Relaxed surfaces of Cu5Pt27 (I4/mmm)

Miller indices refer to the conventional cell with roughly a = 7.8 Å, c = 15.6 Å. A slab's termination, or an adsorbate's site, needn't be the most stable one. Unless it was free, the lattice is the bulk crystal's, which may come from another functional.

A (112) slab with Cu4Pt44 beyond the crystal's formula (Cu9Pt71), relaxed in r2SCAN:
80
Lattice="9.5351 0 0 0 11.0174 0 0 0 23.2459" pbc="T T F"
Pt 6.358 0 7.097
Pt 8.735 1.369 7.147
Pt 1.566 2.768 7.091
Pt 3.962 4.117 7.148
Pt 8.732 4.144 7.144
Pt 1.564 5.509 7.145
Pt 6.343 5.509 7.103
Pt 3.962 6.901 7.148
Pt 8.732 6.874 7.144
Pt 1.566 8.249 7.091
Pt 8.735 9.649 7.147
Pt 1.561 0 7.163
Pt 3.959 1.384 7.162
Pt 6.325 2.751 7.151
Pt 6.325 8.267 7.151
Pt 3.959 9.634 7.162
Pt 4.733 0 9.43
Cu 9.515 0 9.369
Pt 2.382 1.356 9.429
Pt 7.122 1.373 9.411
Pt 0.001 2.735 9.407
Cu 4.755 2.751 9.37
Pt 2.38 4.115 9.409
Pt 7.147 4.131 9.404
Cu 0.003 5.509 9.368
Pt 4.757 5.509 9.405
Pt 2.38 6.902 9.409
Pt 7.147 6.886 9.404
Pt 0.001 8.282 9.407
Cu 4.755 8.267 9.37
Pt 7.122 9.644 9.411
Pt 2.382 9.662 9.429
Cu 3.17 0 11.623
Pt 7.938 0 11.623
Pt 0.823 1.352 11.621
Pt 5.517 1.352 11.625
Pt 3.17 2.705 11.623
Pt 7.938 2.751 11.623
Pt 0.795 4.119 11.626
Pt 5.545 4.119 11.62
Pt 3.17 5.509 11.623
Pt 7.938 5.509 11.623
Pt 0.795 6.899 11.626
Pt 5.545 6.899 11.62
Pt 3.17 8.313 11.623
Pt 7.938 8.266 11.623
Pt 0.823 9.665 11.621
Pt 5.517 9.665 11.625
Pt 1.607 0 13.816
Pt 3.958 1.356 13.817
Pt 8.753 1.373 13.835
Pt 6.339 2.735 13.839
Pt 3.96 4.115 13.836
Pt 8.729 4.131 13.842
Pt 1.583 5.509 13.841
Pt 3.96 6.902 13.836
Pt 8.729 6.886 13.842
Pt 6.339 8.282 13.839
Pt 8.753 9.644 13.835
Pt 3.958 9.662 13.817
Cu 6.36 0 13.876
Cu 1.585 2.751 13.876
Cu 6.337 5.509 13.878
Cu 1.585 8.267 13.876
Pt 4.779 0 16.083
Pt 9.517 0 16.149
Pt 2.381 1.384 16.084
Pt 7.14 1.369 16.099
Pt 0.015 2.751 16.095
Pt 2.378 4.117 16.098
Pt 7.143 4.144 16.102
Pt 4.776 5.509 16.101
Pt 9.532 5.509 16.143
Pt 2.378 6.901 16.098
Pt 7.143 6.874 16.102
Pt 0.015 8.267 16.095
Pt 2.381 9.634 16.084
Pt 7.14 9.649 16.099
Pt 4.774 2.768 16.154
Pt 4.774 8.249 16.154

A (112) slab with Pt32 beyond the crystal's formula (Cu20Pt140), relaxed in r2SCAN:
160
Lattice="11.0174 0 0 0 19.0701 0 0 0 23.2459" pbc="T T F"
Pt 1.373 0.795 7.145
Pt 9.644 0.795 7.145
Pt 0 3.178 7.096
Pt 2.747 3.208 7.15
Pt 5.509 3.188 7.107
Pt 8.27 3.208 7.15
Pt 4.12 5.568 7.149
Pt 6.898 5.568 7.149
Pt 2.766 7.964 7.094
Pt 5.509 7.979 7.149
Pt 8.251 7.964 7.094
Pt 0 12.712 7.099
Cu 5.509 12.723 7.136
Pt 2.769 17.506 7.098
Pt 8.249 17.506 7.098
Pt 4.146 0.802 7.153
Pt 6.871 0.802 7.153
Pt 1.39 5.578 7.165
Pt 9.627 5.578 7.165
Pt 0 7.971 7.17
Pt 1.379 10.336 7.152
Pt 4.153 10.345 7.153
Pt 6.864 10.345 7.153
Pt 9.638 10.336 7.152
Pt 2.753 12.745 7.158
Pt 8.264 12.745 7.158
Pt 1.394 15.107 7.167
Pt 4.122 15.092 7.153
Pt 6.895 15.092 7.153
Pt 9.623 15.107 7.167
Pt 0 17.508 7.166
Pt 5.509 17.493 7.151
Cu 0 0.019 9.369
Pt 1.375 2.41 9.404
Pt 4.135 2.385 9.411
Pt 6.882 2.385 9.411
Pt 9.643 2.41 9.404
Pt 0 4.8 9.428
Cu 2.752 4.778 9.372
Pt 5.509 4.776 9.408
Cu 8.265 4.778 9.372
Pt 1.355 7.155 9.434
Pt 4.115 7.155 9.409
Pt 6.902 7.155 9.409
Pt 9.662 7.155 9.434
Pt 2.741 9.54 9.412
Cu 5.509 9.535 9.366
Pt 8.277 9.54 9.412
Cu 0 9.558 9.368
Pt 1.379 11.946 9.417
Pt 4.148 11.935 9.359
Pt 6.87 11.935 9.359
Pt 9.638 11.946 9.417
Pt 0 14.335 9.427
Cu 2.754 14.315 9.368
Pt 5.509 14.294 9.355
Cu 8.263 14.315 9.368
Pt 1.357 16.688 9.43
Pt 4.12 16.684 9.418
Pt 6.897 16.684 9.418
Pt 9.66 16.688 9.43
Pt 2.741 19.066 9.416
Cu 5.509 19.061 9.382
Pt 8.277 19.066 9.416
Pt 0 1.596 11.619
Pt 2.756 1.593 11.622
Pt 5.509 1.592 11.65
Pt 8.261 1.593 11.622
Pt 1.353 4.014 11.623
Pt 4.12 3.987 11.622
Pt 6.898 3.987 11.622
Pt 9.664 4.014 11.623
Cu 0 6.365 11.623
Pt 2.706 6.365 11.623
Pt 5.509 6.365 11.623
Pt 8.312 6.365 11.623
Pt 1.353 8.716 11.623
Pt 4.12 8.743 11.623
Pt 6.898 8.743 11.623
Pt 9.664 8.716 11.623
Pt 0 11.134 11.627
Pt 2.756 11.137 11.624
Pt 5.509 11.138 11.596
Pt 8.261 11.137 11.624
Pt 4.123 13.528 11.594
Pt 6.895 13.528 11.594
Pt 1.353 13.553 11.623
Pt 9.664 13.553 11.623
Cu 0 15.9 11.623
Pt 2.707 15.9 11.623
Pt 5.509 15.9 11.623
Pt 8.31 15.9 11.623
Pt 1.353 18.247 11.623
Pt 9.664 18.247 11.623
Pt 4.123 18.273 11.652
Pt 6.895 18.273 11.652
Pt 1.379 0.784 13.829
Pt 9.638 0.784 13.829
Pt 2.741 3.19 13.834
Pt 8.277 3.19 13.834
Pt 1.355 5.576 13.812
Pt 4.115 5.575 13.837
Pt 6.902 5.575 13.837
Pt 9.662 5.576 13.812
Pt 0 7.93 13.818
Pt 5.509 7.954 13.838
Pt 1.375 10.32 13.842
Pt 4.135 10.345 13.835
Pt 6.882 10.345 13.835
Pt 9.643 10.32 13.842
Pt 2.741 12.735 13.83
Pt 8.277 12.735 13.83
Pt 1.357 15.112 13.816
Pt 4.12 15.116 13.828
Pt 6.897 15.116 13.828
Pt 9.66 15.112 13.816
Pt 0 17.466 13.819
Pt 4.148 0.796 13.887
Pt 6.87 0.796 13.887
Cu 0 3.172 13.878
Cu 5.509 3.195 13.88
Cu 2.752 7.952 13.874
Cu 8.265 7.952 13.874
Cu 0 12.711 13.877
Cu 5.509 12.74 13.864
Cu 2.754 17.485 13.878
Pt 5.509 17.507 13.89
Cu 8.263 17.485 13.878
Pt 0 0.019 16.147
Cu 5.509 0.007 16.11
Pt 1.379 2.394 16.094
Pt 4.153 2.385 16.093
Pt 6.864 2.385 16.093
Pt 9.638 2.394 16.094
Pt 0 4.759 16.076
Pt 5.509 4.751 16.097
Pt 1.39 7.152 16.081
Pt 4.12 7.162 16.097
Pt 6.898 7.162 16.097
Pt 9.627 7.152 16.081
Pt 2.747 9.522 16.096
Pt 5.509 9.542 16.139
Pt 8.27 9.522 16.096
Pt 1.373 11.936 16.101
Pt 4.146 11.928 16.093
Pt 6.871 11.928 16.093
Pt 9.644 11.936 16.101
Pt 0 14.292 16.08
Pt 2.769 14.294 16.148
Pt 5.509 14.307 16.095
Pt 8.249 14.294 16.148
Pt 1.394 16.694 16.078
Pt 4.122 16.708 16.093
Pt 6.895 16.708 16.093
Pt 9.623 16.694 16.078
Pt 2.753 19.055 16.088
Pt 8.264 19.055 16.088
Pt 2.766 4.766 16.152
Pt 8.251 4.766 16.152
Pt 0 9.552 16.15

A (112) slab with CuPt15 beyond the crystal's formula (Cu11Pt69), relaxed in r2SCAN:
80
Lattice="9.5351 0 0 0 11.0174 0 0 0 23.2459" pbc="T T F"
Pt 6.359 0 7.098
Pt 8.739 1.385 7.149
Pt 1.57 2.766 7.098
Cu 6.35 5.509 7.141
Pt 1.57 8.251 7.098
Pt 8.739 9.632 7.149
Pt 1.565 0 7.171
Pt 3.962 1.402 7.169
Pt 6.327 2.749 7.158
Pt 3.982 4.127 7.152
Pt 8.726 4.156 7.16
Pt 1.567 5.509 7.154
Pt 3.982 6.891 7.152
Pt 8.726 6.861 7.16
Pt 6.327 8.268 7.158
Pt 3.962 9.616 7.169
Pt 4.737 0 9.425
Cu 9.513 0 9.366
Pt 2.381 1.357 9.434
Pt 7.127 1.38 9.41
Pt 9.534 2.746 9.42
Cu 4.757 2.757 9.37
Pt 2.386 4.12 9.416
Pt 7.139 4.15 9.367
Cu 0.005 5.509 9.38
Pt 4.779 5.509 9.359
Pt 2.386 6.897 9.416
Pt 7.139 6.867 9.367
Cu 4.757 8.261 9.37
Pt 9.534 8.271 9.42
Pt 7.127 9.637 9.41
Pt 2.381 9.66 9.434
Cu 3.17 0 11.623
Pt 7.938 0 11.623
Pt 0.819 1.354 11.624
Pt 5.521 1.354 11.622
Pt 3.17 2.709 11.623
Pt 7.938 2.759 11.623
Pt 0.795 4.123 11.649
Pt 5.545 4.123 11.597
Pt 3.17 5.509 11.623
Pt 7.938 5.509 11.623
Pt 0.795 6.894 11.649
Pt 5.545 6.894 11.597
Pt 3.17 8.308 11.623
Pt 7.938 8.258 11.623
Pt 0.819 9.663 11.624
Pt 5.521 9.663 11.622
Pt 1.603 0 13.821
Pt 3.959 1.357 13.812
Pt 8.748 1.38 13.836
Pt 6.341 2.746 13.826
Pt 3.954 4.12 13.83
Pt 3.954 6.897 13.83
Pt 6.341 8.271 13.826
Pt 8.748 9.637 13.836
Pt 3.959 9.66 13.812
Cu 6.362 0 13.88
Cu 1.583 2.757 13.876
Pt 8.736 4.15 13.879
Pt 1.561 5.509 13.887
Cu 6.335 5.509 13.866
Pt 8.736 6.867 13.879
Cu 1.583 8.261 13.876
Pt 4.775 0 16.075
Pt 9.516 0 16.148
Pt 2.378 1.402 16.077
Pt 7.136 1.385 16.097
Pt 0.013 2.749 16.088
Pt 4.77 2.766 16.148
Pt 2.358 4.127 16.094
Pt 7.149 4.156 16.085
Pt 4.773 5.509 16.092
Cu 9.525 5.509 16.105
Pt 2.358 6.891 16.094
Pt 7.149 6.861 16.085
Pt 0.013 8.268 16.088
Pt 4.77 8.251 16.148
Pt 2.378 9.616 16.077
Pt 7.136 9.632 16.097

A (112) slab with CuPt47 beyond the crystal's formula (Cu6Pt74), relaxed in r2SCAN:
80
Lattice="9.5351 0 0 0 11.0174 0 0 0 23.2695" pbc="T T F"
Pt 4.765 2.763 7.028
Pt 0.002 5.509 7.03
Pt 4.765 8.255 7.028
Pt 0.001 0 7.071
Pt 4.779 0 7.094
Pt 2.383 1.387 7.119
Pt 7.146 1.371 7.095
Pt 0.005 2.756 7.113
Pt 2.391 4.145 7.117
Pt 7.14 4.143 7.105
Pt 4.752 5.509 7.113
Pt 2.391 6.872 7.117
Pt 7.14 6.874 7.105
Pt 0.005 8.262 7.113
Pt 2.383 9.63 7.119
Pt 7.146 9.646 7.095
Cu 3.185 5.509 9.348
Pt 3.184 0 9.403
Pt 7.932 0 9.441
Pt 5.544 1.386 9.416
Pt 7.943 2.739 9.393
Pt 3.174 2.801 9.418
Pt 0.831 4.144 9.406
Pt 5.542 4.159 9.417
Pt 7.95 5.509 9.418
Pt 0.831 6.873 9.406
Pt 5.542 6.858 9.417
Pt 3.174 8.216 9.418
Pt 7.943 8.279 9.393
Pt 5.544 9.632 9.416
Pt 0.811 1.387 9.451
Pt 0.811 9.63 9.451
Cu 6.331 0 11.631
Pt 3.945 1.394 11.644
Cu 1.591 2.754 11.635
Pt 6.359 2.754 11.635
Pt 8.773 4.114 11.625
Pt 3.969 4.16 11.596
Pt 1.62 5.509 11.585
Cu 6.387 5.509 11.639
Pt 3.969 6.858 11.596
Pt 8.773 6.903 11.625
Cu 1.591 8.263 11.635
Pt 6.359 8.263 11.635
Pt 3.945 9.623 11.644
Pt 1.562 0 11.684
Pt 8.749 1.349 11.673
Pt 8.749 9.668 11.673
Pt 2.371 4.122 13.819
Pt 4.785 5.509 13.829
Pt 2.371 6.896 13.819
Pt 4.768 0 13.852
Cu 9.532 0 13.922
Pt 7.176 1.349 13.853
Pt 2.351 1.365 13.864
Pt 0.009 2.707 13.852
Pt 4.775 2.77 13.877
Pt 7.173 4.123 13.854
Pt 9.534 5.509 13.867
Pt 7.173 6.894 13.854
Pt 4.775 8.247 13.877
Pt 0.009 8.31 13.852
Pt 2.351 9.653 13.864
Pt 7.176 9.668 13.853
Pt 3.18 0 16.24
Pt 7.966 0 16.156
Pt 0.791 1.363 16.152
Pt 5.578 1.365 16.164
Pt 7.952 2.746 16.242
Pt 3.177 2.753 16.157
Pt 0.799 4.121 16.151
Pt 5.571 4.137 16.174
Pt 3.181 5.509 16.198
Pt 7.938 5.509 16.176
Pt 0.799 6.896 16.151
Pt 5.571 6.88 16.174
Pt 3.177 8.264 16.157
Pt 7.952 8.271 16.242
Pt 0.791 9.654 16.152
Pt 5.578 9.652 16.164

A (112) slab with Pt30 beyond the crystal's formula (Cu20Pt138), relaxed in r2SCAN:
158
Lattice="11.0174 0 0 0 19.0701 0 0 0 23.2459" pbc="T T F"
Pt 0 3.165 7.112
Pt 2.767 7.962 7.102
Pt 8.251 7.962 7.102
Pt 0 12.714 7.111
Cu 5.509 12.723 7.15
Pt 2.759 17.504 7.116
Pt 8.259 17.504 7.116
Pt 1.365 0.784 7.201
Pt 4.152 0.807 7.175
Pt 6.865 0.807 7.175
Pt 9.652 0.784 7.201
Pt 2.746 3.201 7.172
Cu 5.509 3.181 7.154
Pt 8.272 3.201 7.172
Pt 4.126 5.549 7.159
Pt 6.891 5.549 7.159
Pt 1.4 5.568 7.174
Pt 9.617 5.568 7.174
Pt 0 7.969 7.177
Pt 5.509 7.967 7.157
Pt 1.384 10.331 7.155
Pt 4.156 10.345 7.165
Pt 6.861 10.345 7.165
Pt 9.633 10.331 7.155
Pt 2.748 12.745 7.166
Pt 8.269 12.745 7.166
Pt 1.398 15.113 7.183
Pt 4.125 15.092 7.161
Pt 6.893 15.092 7.161
Pt 9.619 15.113 7.183
Pt 0 17.529 7.226
Pt 5.509 17.505 7.161
Pt 1.364 2.383 9.416
Pt 4.144 2.39 9.375
Pt 6.873 2.39 9.375
Pt 9.653 2.383 9.416
Pt 0 4.792 9.425
Cu 2.754 4.775 9.375
Pt 5.509 4.754 9.364
Cu 8.263 4.775 9.375
Pt 4.119 7.15 9.419
Pt 6.898 7.15 9.419
Pt 1.356 7.156 9.439
Pt 9.662 7.156 9.439
Pt 2.745 9.539 9.423
Cu 5.509 9.531 9.383
Pt 8.273 9.539 9.423
Cu 0 9.561 9.374
Pt 1.377 11.947 9.42
Pt 4.149 11.932 9.373
Pt 6.869 11.932 9.373
Pt 9.64 11.947 9.42
Pt 0 14.341 9.438
Cu 2.754 14.315 9.378
Pt 5.509 14.293 9.369
Cu 8.263 14.315 9.378
Pt 1.343 16.711 9.442
Pt 4.114 16.685 9.422
Pt 6.903 16.685 9.422
Pt 9.674 16.711 9.442
Pt 2.714 19.067 9.427
Cu 5.509 19.062 9.386
Pt 8.303 19.067 9.427
Pt 0 1.576 11.601
Pt 2.752 1.591 11.619
Pt 5.509 1.594 11.622
Pt 8.265 1.591 11.619
Pt 1.353 4.006 11.615
Pt 4.122 3.986 11.597
Pt 6.895 3.986 11.597
Pt 9.664 4.006 11.615
Cu 0 6.365 11.623
Pt 2.707 6.365 11.623
Pt 5.509 6.365 11.623
Pt 8.31 6.365 11.623
Pt 1.353 8.725 11.631
Pt 4.122 8.744 11.648
Pt 6.895 8.744 11.648
Pt 9.664 8.725 11.631
Pt 2.752 11.139 11.626
Pt 5.509 11.136 11.624
Pt 8.265 11.139 11.626
Pt 0 11.154 11.645
Pt 1.339 13.545 11.64
Pt 4.116 13.525 11.604
Pt 6.901 13.525 11.604
Pt 9.679 13.545 11.64
Cu 0 15.9 11.623
Pt 2.695 15.9 11.623
Pt 5.509 15.9 11.623
Pt 8.322 15.9 11.623
Pt 1.339 18.256 11.606
Pt 4.116 18.275 11.642
Pt 6.901 18.275 11.642
Pt 9.679 18.256 11.606
Pt 1.377 0.783 13.826
Pt 9.64 0.783 13.826
Pt 2.745 3.192 13.822
Pt 8.273 3.192 13.822
Pt 1.356 5.574 13.807
Pt 4.119 5.58 13.827
Pt 6.898 5.58 13.827
Pt 9.662 5.574 13.807
Pt 0 7.938 13.821
Pt 1.364 10.347 13.83
Pt 9.653 10.347 13.83
Pt 2.714 12.734 13.819
Pt 8.303 12.734 13.819
Pt 1.343 15.09 13.804
Pt 4.114 15.115 13.824
Pt 6.903 15.115 13.824
Pt 9.674 15.09 13.804
Pt 0 17.46 13.808
Pt 4.149 0.798 13.873
Pt 6.869 0.798 13.873
Cu 0 3.169 13.872
Cu 5.509 3.199 13.863
Cu 2.754 7.955 13.871
Pt 5.509 7.977 13.882
Cu 8.263 7.955 13.871
Pt 4.144 10.34 13.871
Pt 6.873 10.34 13.871
Cu 5.509 12.738 13.86
Cu 2.754 17.486 13.867
Pt 5.509 17.507 13.877
Cu 8.263 17.486 13.867
Pt 1.365 11.946 16.045
Pt 9.652 11.946 16.045
Pt 0 14.271 16.02
Pt 0 0.016 16.135
Cu 5.509 0.007 16.096
Pt 1.384 2.399 16.091
Pt 4.156 2.385 16.081
Pt 6.861 2.385 16.081
Pt 9.633 2.399 16.091
Pt 0 4.761 16.069
Pt 2.767 4.768 16.144
Pt 5.509 4.763 16.088
Pt 8.251 4.768 16.144
Pt 1.4 7.162 16.072
Pt 4.126 7.181 16.087
Pt 6.891 7.181 16.087
Pt 9.617 7.162 16.072
Pt 2.746 9.529 16.074
Cu 5.509 9.549 16.092
Pt 8.272 9.529 16.074
Pt 0 9.565 16.134
Pt 4.152 11.923 16.071
Pt 6.865 11.923 16.071
Pt 2.759 14.297 16.13
Pt 5.509 14.296 16.085
Pt 8.259 14.297 16.13
Pt 1.398 16.687 16.063
Pt 4.125 16.708 16.085
Pt 6.893 16.708 16.085
Pt 9.619 16.687 16.063
Pt 2.748 19.055 16.08
Pt 8.269 19.055 16.08

A (112) slab with Cu4Pt42 beyond the crystal's formula (Cu9Pt69), relaxed in r2SCAN:
78
Lattice="9.5351 0 0 0 11.0174 0 0 0 23.2459" pbc="T T F"
Pt 6.366 0 7.125
Pt 1.569 2.759 7.121
Pt 1.569 8.258 7.121
Pt 1.542 0 7.232
Pt 3.962 1.397 7.189
Pt 8.75 1.364 7.208
Pt 6.331 2.745 7.181
Pt 3.981 4.124 7.169
Pt 8.726 4.152 7.18
Pt 1.566 5.509 7.165
Cu 6.35 5.509 7.164
Pt 3.981 6.893 7.169
Pt 8.726 6.865 7.18
Pt 6.331 8.272 7.181
Pt 3.962 9.62 7.189
Pt 8.75 9.653 7.208
Pt 4.735 0 9.439
Pt 2.357 1.342 9.447
Pt 7.148 1.362 9.427
Pt 0.001 2.713 9.431
Cu 4.759 2.751 9.384
Pt 2.384 4.114 9.425
Pt 7.144 4.143 9.381
Cu 0.008 5.509 9.389
Pt 4.78 5.509 9.375
Pt 2.384 6.904 9.425
Pt 7.144 6.874 9.381
Pt 0.001 8.305 9.431
Cu 4.759 8.266 9.384
Pt 2.357 9.676 9.447
Pt 7.148 9.656 9.427
Cu 3.17 0 11.623
Pt 7.938 0 11.623
Pt 0.805 1.338 11.612
Pt 5.535 1.338 11.634
Pt 3.17 2.694 11.623
Pt 7.938 2.745 11.623
Pt 0.791 4.115 11.641
Pt 5.549 4.115 11.605
Pt 3.17 5.509 11.623
Pt 7.938 5.509 11.623
Pt 0.791 6.903 11.641
Pt 5.549 6.903 11.605
Pt 3.17 8.324 11.623
Pt 7.938 8.272 11.623
Pt 0.805 9.68 11.612
Pt 5.535 9.68 11.634
Pt 1.605 0 13.807
Pt 3.983 1.342 13.799
Pt 8.727 1.362 13.819
Pt 6.339 2.713 13.815
Pt 3.956 4.114 13.821
Pt 3.956 6.904 13.821
Pt 6.339 8.305 13.815
Pt 3.983 9.676 13.799
Pt 8.727 9.656 13.819
Cu 1.581 2.751 13.862
Pt 8.731 4.143 13.865
Pt 1.56 5.509 13.871
Cu 6.332 5.509 13.857
Pt 8.731 6.874 13.865
Cu 1.581 8.266 13.862
Pt 4.798 0 16.014
Pt 7.125 1.364 16.038
Pt 7.125 9.653 16.038
Pt 9.509 0 16.12
Pt 2.378 1.397 16.057
Pt 0.009 2.745 16.065
Pt 4.771 2.759 16.125
Pt 2.359 4.124 16.077
Pt 7.149 4.152 16.066
Pt 4.774 5.509 16.081
Cu 9.525 5.509 16.082
Pt 2.359 6.893 16.077
Pt 7.149 6.865 16.066
Pt 0.009 8.272 16.065
Pt 4.771 8.258 16.125
Pt 2.378 9.62 16.057
